Relaxed structures: Pm-3m SrTiO3(100) on P-421m BaTe3(001)

4 cells of SrTiO3(100) on 1 of BaTe3(001), with [001] along [100]; the film is strained by +2.1% and +2.1% in the plane and −1.0% along its normal. The learned potential PET-MAD placed the film on the substrate, for up to three pairs of terminations. DFT then relaxed up to 6 Å on each side of the interface, with the rest of the substrate held and the rest of the film rigid, and the same atoms of each slab alone.

The interface (10 Ba, 60 O, 20 Sr, 30 Te and 20 Ti atoms), relaxed in r2SCAN+rVV10:
140
Lattice="7.9709 0 0 0 7.9709 0 0 0 56" pbc="T T F"
Te 6.367 2.402 7.023
Te 1.576 5.581 7.024
Te 7.957 3.99 8.674
Ba 7.967 0.017 9.108
Ba 3.975 4.002 9.109
Te 3.991 0.011 9.879
Te 2.314 1.675 11.372
Te 6.323 2.346 11.415
Te 1.638 5.632 11.413
Te 5.655 6.306 11.37
Te 0 3.985 13.038
Ba 0 0 13.575
Ba 3.985 3.985 13.575
Te 3.985 0 14.113
Te 2.385 1.601 15.773
Te 6.37 2.385 15.805
Te 1.601 5.586 15.805
Te 5.586 6.37 15.773
Te 0 3.985 17.465
Ba 0 0 18.002
Ba 3.985 3.985 18.002
Te 3.985 0 18.539
Te 2.385 1.601 20.199
Te 6.37 2.385 20.231
Te 1.601 5.586 20.231
Te 5.586 6.37 20.199
Te 0 3.985 21.891
Ba 0 0 22.428
Ba 3.985 3.985 22.428
Te 3.985 0 22.965
Te 2.338 1.641 24.569
Te 5.606 6.338 24.571
Te 1.651 5.634 24.744
Te 6.33 2.348 24.754
Te 0.02 3.982 26.27
Ba 3.934 3.926 26.962
Ba 0.007 7.964 26.96
Te 3.841 0.202 27.227
Te 5.351 6.53 28.984
Te 2.228 1.487 29.487
O 1.464 1.892 31.536
O 5.926 1.773 31.646
O 1.811 5.589 31.632
O 5.805 5.51 31.662
Sr 7.707 3.742 31.814
Sr 3.737 3.778 31.811
Sr 3.785 7.627 31.805
Sr 7.696 7.794 31.79
O 3.732 1.711 33.379
O 1.762 7.71 33.429
Ti 5.728 1.77 33.477
Ti 1.722 5.736 33.472
Ti 5.731 5.726 33.508
O 5.754 7.667 33.48
Ti 1.727 1.761 33.563
O 1.774 3.689 33.603
O 5.739 3.679 33.637
O 3.78 5.705 33.553
O 7.765 5.708 33.561
O 7.759 1.705 33.653
O 1.834 1.67 35.45
O 5.694 1.654 35.483
Sr 3.76 3.736 35.522
Sr 7.719 3.74 35.52
O 1.785 5.729 35.481
O 5.774 5.706 35.486
Sr 3.764 7.688 35.523
Sr 7.715 7.689 35.518
Ti 1.768 1.71 37.393
O 3.76 1.71 37.393
Ti 5.753 1.71 37.393
O 7.746 1.71 37.393
O 1.768 3.703 37.393
O 5.753 3.703 37.393
Ti 1.768 5.696 37.393
O 3.76 5.696 37.393
Ti 5.753 5.696 37.393
O 7.746 5.696 37.393
O 1.768 7.688 37.393
O 5.753 7.688 37.393
O 1.768 1.71 39.325
O 5.753 1.71 39.325
Sr 3.76 3.703 39.325
Sr 7.746 3.703 39.325
O 1.768 5.696 39.325
O 5.753 5.696 39.325
Sr 3.76 7.688 39.325
Sr 7.746 7.688 39.325
Ti 1.768 1.71 41.257
O 3.76 1.71 41.257
Ti 5.753 1.71 41.257
O 7.746 1.71 41.257
O 1.768 3.703 41.257
O 5.753 3.703 41.257
Ti 1.768 5.696 41.257
O 3.76 5.696 41.257
Ti 5.753 5.696 41.257
O 7.746 5.696 41.257
O 1.768 7.688 41.257
O 5.753 7.688 41.257
O 1.768 1.71 43.188
O 5.753 1.71 43.188
Sr 3.76 3.703 43.188
Sr 7.746 3.703 43.188
O 1.768 5.696 43.188
O 5.753 5.696 43.188
Sr 3.76 7.688 43.188
Sr 7.746 7.688 43.188
Ti 1.677 1.636 45.092
Ti 5.662 1.636 45.092
O 3.805 1.727 45.109
O 7.79 1.727 45.109
O 1.794 3.737 45.105
O 5.78 3.737 45.105
Ti 1.677 5.622 45.092
Ti 5.662 5.622 45.092
O 3.805 5.713 45.109
O 7.79 5.713 45.109
O 1.794 7.723 45.105
O 5.78 7.723 45.105
O 1.811 1.712 47.039
O 5.796 1.712 47.039
O 1.811 5.697 47.039
O 5.796 5.697 47.039
Sr 3.692 3.72 47.153
Sr 7.677 3.72 47.153
Sr 3.692 7.705 47.153
Sr 7.677 7.705 47.153
O 3.836 1.679 48.933
O 7.822 1.679 48.933
Ti 1.669 1.801 48.86
Ti 5.654 1.801 48.86
O 1.804 3.642 48.947
O 5.789 3.642 48.947
O 3.836 5.664 48.933
O 7.822 5.664 48.933
Ti 1.669 5.786 48.86
Ti 5.654 5.786 48.86
O 1.804 7.627 48.947
O 5.789 7.627 48.947

The strained slab of Pm-3m SrTiO3(100) alone (60 O, 20 Sr and 20 Ti atoms), relaxed in r2SCAN+rVV10:
100
Lattice="7.9709 0 0 0 7.9709 0 0 0 30.72" pbc="T T F"
O 1.802 1.716 6.691
O 5.779 1.724 6.691
O 1.794 5.71 6.691
O 5.787 5.701 6.691
Sr 3.697 3.649 6.933
Sr 7.679 3.653 6.934
Sr 3.693 7.639 6.933
Sr 7.683 7.635 6.934
Ti 1.709 1.659 8.566
O 3.763 1.691 8.618
Ti 5.694 1.659 8.566
O 7.748 1.69 8.613
O 1.75 3.697 8.613
O 5.736 3.697 8.618
Ti 1.709 5.644 8.566
Ti 5.694 5.644 8.566
O 3.763 5.675 8.613
O 7.748 5.676 8.618
O 1.75 7.683 8.618
O 5.735 7.682 8.613
O 1.776 1.709 10.552
O 5.764 1.706 10.552
Sr 3.737 3.676 10.611
Sr 7.723 3.676 10.611
O 1.778 5.692 10.552
O 5.761 5.694 10.552
Sr 3.737 7.661 10.611
Sr 7.722 7.662 10.611
Ti 1.764 1.698 12.469
O 3.757 1.698 12.469
Ti 5.75 1.698 12.469
O 7.742 1.698 12.469
O 1.764 3.69 12.469
O 5.75 3.69 12.469
Ti 1.764 5.683 12.469
O 3.757 5.683 12.469
Ti 5.75 5.683 12.469
O 7.742 5.683 12.469
O 1.764 7.676 12.469
O 5.75 7.676 12.469
O 1.764 1.698 14.401
O 5.75 1.698 14.401
Sr 3.757 3.69 14.401
Sr 7.742 3.69 14.401
O 1.764 5.683 14.401
O 5.75 5.683 14.401
Sr 3.757 7.676 14.401
Sr 7.742 7.676 14.401
Ti 1.764 1.698 16.333
O 3.757 1.698 16.333
Ti 5.75 1.698 16.333
O 7.742 1.698 16.333
O 1.764 3.69 16.333
O 5.75 3.69 16.333
Ti 1.764 5.683 16.333
O 3.757 5.683 16.333
Ti 5.75 5.683 16.333
O 7.742 5.683 16.333
O 1.764 7.676 16.333
O 5.75 7.676 16.333
O 1.764 1.698 18.265
O 5.75 1.698 18.265
Sr 3.757 3.69 18.265
Sr 7.742 3.69 18.265
O 1.764 5.683 18.265
O 5.75 5.683 18.265
Sr 3.757 7.676 18.265
Sr 7.742 7.676 18.265
Ti 1.673 1.624 20.168
Ti 5.659 1.624 20.168
O 3.802 1.715 20.185
O 7.787 1.715 20.185
O 1.791 3.725 20.181
O 5.776 3.725 20.181
Ti 1.673 5.609 20.168
Ti 5.659 5.609 20.168
O 3.802 5.7 20.185
O 7.787 5.7 20.185
O 1.791 7.71 20.181
O 5.776 7.71 20.181
O 1.807 1.699 22.115
O 5.793 1.699 22.115
O 1.807 5.685 22.115
O 5.793 5.685 22.115
Sr 3.688 3.707 22.229
Sr 7.674 3.707 22.229
Sr 3.688 7.693 22.229
Sr 7.674 7.693 22.229
Ti 1.665 1.788 23.936
Ti 5.651 1.788 23.936
Ti 1.665 5.774 23.936
Ti 5.651 5.774 23.936
O 3.833 1.666 24.009
O 7.818 1.666 24.009
O 1.8 3.629 24.023
O 5.786 3.629 24.023
O 3.833 5.652 24.009
O 7.818 5.652 24.009
O 1.8 7.615 24.023
O 5.786 7.615 24.023

The interface (10 Ba, 60 O, 20 Sr, 30 Te and 20 Ti atoms), relaxed in r2SCAN+rVV10:
140
Lattice="7.9709 0 0 0 7.9709 0 0 0 56" pbc="T T F"
Te 6.367 2.402 7.149
Te 1.576 5.581 7.15
Te 7.957 3.99 8.8
Ba 7.967 0.017 9.234
Ba 3.975 4.002 9.235
Te 3.991 0.011 10.005
Te 2.314 1.675 11.498
Te 6.323 2.346 11.541
Te 1.638 5.632 11.54
Te 5.655 6.306 11.497
Te 0 3.985 13.164
Ba 0 0 13.702
Ba 3.985 3.985 13.702
Te 3.985 0 14.239
Te 2.385 1.601 15.899
Te 6.37 2.385 15.931
Te 1.601 5.586 15.931
Te 5.586 6.37 15.899
Te 0 3.985 17.591
Ba 0 0 18.128
Ba 3.985 3.985 18.128
Te 3.985 0 18.665
Te 2.385 1.601 20.325
Te 5.586 6.37 20.325
Te 6.37 2.385 20.357
Te 1.601 5.586 20.357
Te 0 3.985 22.017
Ba 0 0 22.555
Ba 3.985 3.985 22.555
Te 3.985 0 23.092
Te 2.33 1.64 24.67
Te 5.611 6.345 24.704
Te 6.333 2.342 24.852
Te 1.629 5.634 24.854
Te 7.968 3.987 26.376
Ba 3.962 3.951 27.081
Ba 7.965 7.96 27.141
Te 3.918 0.06 27.238
Te 5.353 6.442 29.043
Te 2.473 1.558 29.116
O 5.867 2.104 31.44
O 1.967 6.105 31.445
O 3.942 4.083 31.49
O 7.91 0.116 31.558
Ti 4.036 2.288 31.584
O 7.857 4.112 31.569
Ti 3.777 6.271 31.612
O 3.882 0.101 31.748
O 1.815 2.191 31.687
Ti 7.912 2.287 31.669
Ti 7.838 6.263 31.695
O 6.002 6.133 31.798
Sr 1.925 4.209 33.346
Sr 5.848 0.241 33.385
Sr 1.887 0.272 33.387
Sr 5.858 4.234 33.411
O 7.769 2.138 33.471
O 3.992 2.216 33.456
O 3.833 6.003 33.472
O 0.131 6.144 33.491
O 5.953 6.178 35.338
O 3.889 0.141 35.352
O 7.94 0.156 35.412
O 1.94 2.191 35.35
Ti 3.846 2.265 35.401
Ti 7.808 2.262 35.429
O 3.957 4.131 35.447
O 7.871 4.13 35.399
Ti 3.809 6.23 35.398
Ti 7.835 6.255 35.421
O 5.921 2.126 35.457
O 1.947 6.114 35.479
Sr 1.913 0.184 37.324
Sr 5.899 0.184 37.324
O 3.906 2.176 37.324
O 7.892 2.176 37.324
Sr 1.913 4.169 37.324
Sr 5.899 4.169 37.324
O 3.906 6.162 37.324
O 7.892 6.162 37.324
O 3.906 0.184 39.256
O 7.892 0.184 39.256
O 1.913 2.176 39.256
Ti 3.906 2.176 39.256
O 5.899 2.176 39.256
Ti 7.892 2.176 39.256
O 3.906 4.169 39.256
O 7.892 4.169 39.256
O 1.913 6.162 39.256
Ti 3.906 6.162 39.256
O 5.899 6.162 39.256
Ti 7.892 6.162 39.256
Sr 1.913 0.184 41.188
Sr 5.899 0.184 41.188
O 3.906 2.176 41.188
O 7.892 2.176 41.188
Sr 1.913 4.169 41.188
Sr 5.899 4.169 41.188
O 3.906 6.162 41.188
O 7.892 6.162 41.188
O 3.906 0.184 43.119
O 7.892 0.184 43.119
O 1.913 2.176 43.119
Ti 3.906 2.176 43.119
O 5.899 2.176 43.119
Ti 7.892 2.176 43.119
O 3.906 4.169 43.119
O 7.892 4.169 43.119
O 1.913 6.162 43.119
Ti 3.906 6.162 43.119
O 5.899 6.162 43.119
Ti 7.892 6.162 43.119
Sr 1.923 0.187 44.977
Sr 5.909 0.187 44.977
O 3.9 2.173 45.03
O 7.885 2.173 45.03
Sr 1.923 4.173 44.977
Sr 5.909 4.173 44.977
O 3.9 6.159 45.03
O 7.885 6.159 45.03
O 3.913 0.181 46.977
O 7.898 0.181 46.977
O 1.908 2.178 46.976
Ti 3.932 2.189 47.027
O 5.894 2.178 46.976
Ti 7.917 2.189 47.027
O 3.913 4.166 46.977
O 7.898 4.166 46.977
O 1.908 6.164 46.976
Ti 3.932 6.175 47.027
O 5.894 6.164 46.976
Ti 7.917 6.175 47.027
Sr 1.941 0.196 48.653
Sr 5.926 0.196 48.653
Sr 1.941 4.181 48.653
Sr 5.926 4.181 48.653
O 3.891 2.169 48.896
O 7.876 2.169 48.896
O 3.891 6.154 48.896
O 7.876 6.154 48.896

The strained slab of Pm-3m SrTiO3(100) alone (60 O, 20 Sr and 20 Ti atoms), relaxed in r2SCAN+rVV10:
100
Lattice="7.9709 0 0 0 7.9709 0 0 0 30.72" pbc="T T F"
O 3.932 0.111 6.704
O 7.918 0.111 6.704
O 1.977 2.14 6.704
O 5.962 2.14 6.704
O 3.933 4.096 6.704
O 7.918 4.096 6.704
O 1.977 6.126 6.704
O 5.962 6.125 6.704
Ti 3.802 2.27 6.775
Ti 7.788 2.271 6.775
Ti 3.803 6.256 6.775
Ti 7.788 6.256 6.775
Sr 1.847 0.239 8.479
Sr 5.833 0.239 8.479
Sr 1.847 4.225 8.479
Sr 5.833 4.225 8.479
O 3.937 2.136 8.596
O 7.922 2.136 8.596
O 3.937 6.122 8.596
O 7.923 6.122 8.596
O 3.914 0.148 10.531
O 7.899 0.148 10.531
O 1.94 2.16 10.531
O 5.925 2.16 10.531
Ti 3.811 2.261 10.541
Ti 7.797 2.261 10.541
O 3.914 4.133 10.531
O 7.899 4.133 10.531
O 1.94 6.145 10.531
O 5.925 6.145 10.531
Ti 3.811 6.246 10.541
Ti 7.797 6.246 10.541
Sr 1.903 0.185 12.45
Sr 5.889 0.185 12.45
O 3.896 2.177 12.45
O 7.881 2.177 12.45
Sr 1.903 4.17 12.45
Sr 5.889 4.17 12.45
O 3.896 6.163 12.45
O 7.881 6.163 12.45
O 3.896 0.185 14.382
O 7.881 0.185 14.382
O 1.903 2.177 14.382
Ti 3.896 2.177 14.382
O 5.889 2.177 14.382
Ti 7.881 2.177 14.382
O 3.896 4.17 14.382
O 7.881 4.17 14.382
O 1.903 6.163 14.382
Ti 3.896 6.163 14.382
O 5.889 6.163 14.382
Ti 7.881 6.163 14.382
Sr 1.903 0.185 16.313
Sr 5.889 0.185 16.313
O 3.896 2.177 16.313
O 7.881 2.177 16.313
Sr 1.903 4.17 16.313
Sr 5.889 4.17 16.313
O 3.896 6.163 16.313
O 7.881 6.163 16.313
O 3.896 0.185 18.245
O 7.881 0.185 18.245
O 1.903 2.177 18.245
Ti 3.896 2.177 18.245
O 5.889 2.177 18.245
Ti 7.881 2.177 18.245
O 3.896 4.17 18.245
O 7.881 4.17 18.245
O 1.903 6.163 18.245
Ti 3.896 6.163 18.245
O 5.889 6.163 18.245
Ti 7.881 6.163 18.245
Sr 1.913 0.188 20.103
Sr 5.899 0.188 20.103
Sr 1.913 4.173 20.103
Sr 5.899 4.173 20.103
O 3.889 2.174 20.155
O 7.875 2.174 20.155
O 3.889 6.159 20.155
O 7.875 6.159 20.155
O 3.903 0.182 22.103
O 7.888 0.182 22.103
O 1.898 2.179 22.102
O 5.884 2.179 22.102
O 3.903 4.167 22.103
O 7.888 4.167 22.103
O 1.898 6.165 22.102
O 5.884 6.165 22.102
Ti 3.922 2.19 22.153
Ti 7.907 2.19 22.153
Ti 3.922 6.176 22.153
Ti 7.907 6.176 22.153
Sr 1.931 0.197 23.779
Sr 5.916 0.197 23.779
Sr 1.931 4.182 23.779
Sr 5.916 4.182 23.779
O 3.881 2.17 24.022
O 7.866 2.17 24.022
O 3.881 6.155 24.022
O 7.866 6.155 24.022
